Relaxed structures from a DFT study of a vacancy of O in Al2O3 (C2/m); on the O site with 3 Al at a mean 1.79 Å

They can include metastable forms, forms that only their symmetry keeps from distorting, and reference structures, such as a clean host or a free molecule. Many lattices were held, and may come from another functional. Learned potentials proposed many of the starting structures, and made any amorphous part.

A supercell with the defect (76 Al and 113 O atoms, charge -1, net moment 1 μB), relaxed in HSE06:
189
Lattice="1.3533 11.64 -5.4554 -10.4556 5.82 -5.4297 3.1978 7.275 10.8979" pbc="T T T"
Al -8.436 14.55 -9.272
Al -8.443 17.461 -9.271
O -8.047 11.644 -7.565
O -8.041 14.552 -7.564
O -8.04 17.462 -7.563
Al -5.209 13.013 -7.056
Al -5.212 15.97 -7.058
O -4.296 11.539 -6.772
O -4.29 14.503 -6.766
Al -8.331 10.185 -6.423
Al -8.342 13.092 -6.426
Al -2.446 14.533 -6.442
Al -8.341 16.005 -6.428
O -6.535 10.225 -5.761
O -0.601 11.649 -5.811
O -6.51 13.093 -5.807
O -6.507 16 -5.808
O -6.508 18.913 -5.807
O -8.507 8.729 -5.06
O -8.514 11.658 -5.06
O -2.597 13.097 -5.078
O -8.497 14.553 -5.064
O -2.594 16.002 -5.081
O -2.568 10.223 -5.05
Al -6.663 5.826 -4.451
Al -6.671 8.726 -4.459
Al -0.758 13.092 -4.46
Al -0.76 10.187 -4.45
Al -6.666 11.627 -4.449
Al -6.661 14.542 -4.449
Al -6.659 17.456 -4.446
Al -6.663 20.37 -4.443
O -4.812 8.727 -4.16
O 1.081 10.183 -4.125
O -4.824 11.646 -4.109
O 1.083 13.099 -4.125
O -4.821 14.551 -4.12
O -4.818 17.459 -4.125
Al -3.886 7.267 -3.847
Al -3.888 10.188 -3.845
Al -3.887 13.095 -3.831
Al -3.885 16.004 -3.833
O -6.971 4.359 -3.307
O -6.975 7.274 -3.294
O -1.063 8.73 -3.31
O -6.976 10.176 -3.293
O -1.055 11.649 -3.309
O -6.974 13.093 -3.308
O -1.066 14.553 -3.323
O -6.97 16.002 -3.309
O -6.96 18.909 -3.313
O -6.963 21.826 -3.313
O -3.491 4.351 -2.121
O -3.497 7.271 -2.13
O -3.495 10.18 -2.13
O -3.484 13.094 -2.126
O -3.488 16.006 -2.128
O -3.488 18.919 -2.13
Al -0.656 5.819 -1.603
Al -6.565 7.26 -1.597
Al -0.664 8.734 -1.607
Al -6.567 10.177 -1.597
Al -0.659 11.648 -1.606
Al -6.568 13.092 -1.603
Al -0.663 14.56 -1.616
Al -6.567 16.003 -1.601
Al -0.664 17.476 -1.616
Al -6.578 18.913 -1.6
Al -6.587 21.823 -1.598
O 0.27 4.366 -1.306
O -5.638 5.797 -1.306
O 0.268 7.281 -1.314
O -5.634 8.72 -1.306
O 0.271 10.189 -1.315
O -5.636 11.636 -1.309
O 0.274 13.104 -1.323
O -5.633 14.547 -1.316
O 0.27 16.017 -1.325
O -5.633 17.459 -1.318
O -5.644 20.37 -1.315
Al -3.795 5.813 -0.994
Al -3.793 8.728 -0.993
Al -3.793 11.64 -0.99
Al 2.114 13.1 -1
Al -3.786 14.551 -0.987
Al -3.788 17.462 -0.989
Al -3.799 20.37 -0.988
O -1.958 2.909 -0.367
O -1.962 5.821 -0.366
O -1.962 8.73 -0.364
O -7.862 10.186 -0.352
O -1.958 11.637 -0.366
O -7.863 13.098 -0.356
O -1.958 14.552 -0.383
O -1.959 17.466 -0.386
O -3.947 7.274 0.374
O -3.946 10.186 0.376
O 1.963 11.637 0.365
O -3.947 13.09 0.367
O 1.962 14.551 0.361
O -3.948 16.005 0.37
O -3.951 18.924 0.362
O -3.949 21.823 0.376
Al -2.113 4.365 0.995
Al -2.117 7.281 1
Al -2.113 10.195 1.006
Al -8.014 11.643 1.011
Al -2.103 13.1 1.003
Al -2.118 16.007 1.022
Al -2.103 18.918 0.994
O -0.274 4.369 1.33
O -0.276 7.282 1.326
O -6.173 8.732 1.33
O -0.268 10.187 1.322
O -6.172 11.642 1.33
O -0.255 13.089 1.308
O -6.167 14.549 1.326
O -0.26 16.004 1.333
O -6.165 17.459 1.33
O -0.255 18.918 1.305
O -6.17 20.369 1.338
Al 0.665 2.913 1.614
Al 0.658 5.825 1.613
Al -5.241 7.276 1.621
Al 0.666 8.732 1.613
Al -5.24 10.187 1.625
Al 0.671 11.64 1.616
Al -5.232 13.096 1.623
Al 0.67 14.545 1.618
Al -5.234 16.004 1.627
Al 0.669 17.463 1.617
Al -5.231 18.914 1.623
O -2.421 5.824 2.131
O -2.422 8.739 2.136
O -2.414 11.647 2.136
O -2.397 14.526 2.105
O -2.405 17.493 2.095
O -2.414 20.367 2.132
O 1.063 2.916 3.322
O 1.061 5.829 3.32
O 1.06 8.742 3.321
O -4.846 10.184 3.331
O 1.06 11.649 3.324
O -4.849 13.087 3.331
O 1.147 14.527 3.303
O -4.881 16.003 3.338
O 1.131 17.472 3.306
O 1.056 20.355 3.323
Al -2.017 8.767 3.844
Al -2.013 11.726 3.848
Al -2.012 17.242 3.841
Al -1.984 14.783 3.85
O -1.086 7.299 4.123
O -1.093 10.233 4.13
O -6.999 11.633 4.144
O -1.091 13.194 4.128
O -6.989 14.541 4.152
Al 0.747 15.997 4.431
Al 0.759 4.371 4.457
Al 0.755 7.284 4.457
Al 0.75 10.2 4.46
Al -5.151 11.64 4.472
Al 0.743 13.116 4.459
Al -5.132 14.544 4.472
Al 0.738 18.888 4.458
O -3.312 8.738 5.088
O 2.595 10.184 5.077
O -3.313 11.641 5.092
O 2.601 13.079 5.088
O -3.33 14.513 5.134
O 2.588 16.003 5.09
O 0.607 5.824 5.815
O 0.607 8.736 5.819
O 0.605 11.634 5.823
O -5.315 13.078 5.836
O 0.638 14.503 5.853
Al 2.446 8.734 6.439
Al 2.446 11.643 6.441
Al -3.463 10.185 6.454
Al 2.443 14.545 6.451
O -1.619 10.18 6.778
O -1.624 13.084 6.79
Al -0.684 8.727 7.07
Al -0.688 11.635 7.068
O 2.14 7.28 7.573
O 2.14 10.185 7.58
O 2.148 13.085 7.591
Al 2.526 7.272 9.287
Al 2.546 10.182 9.289
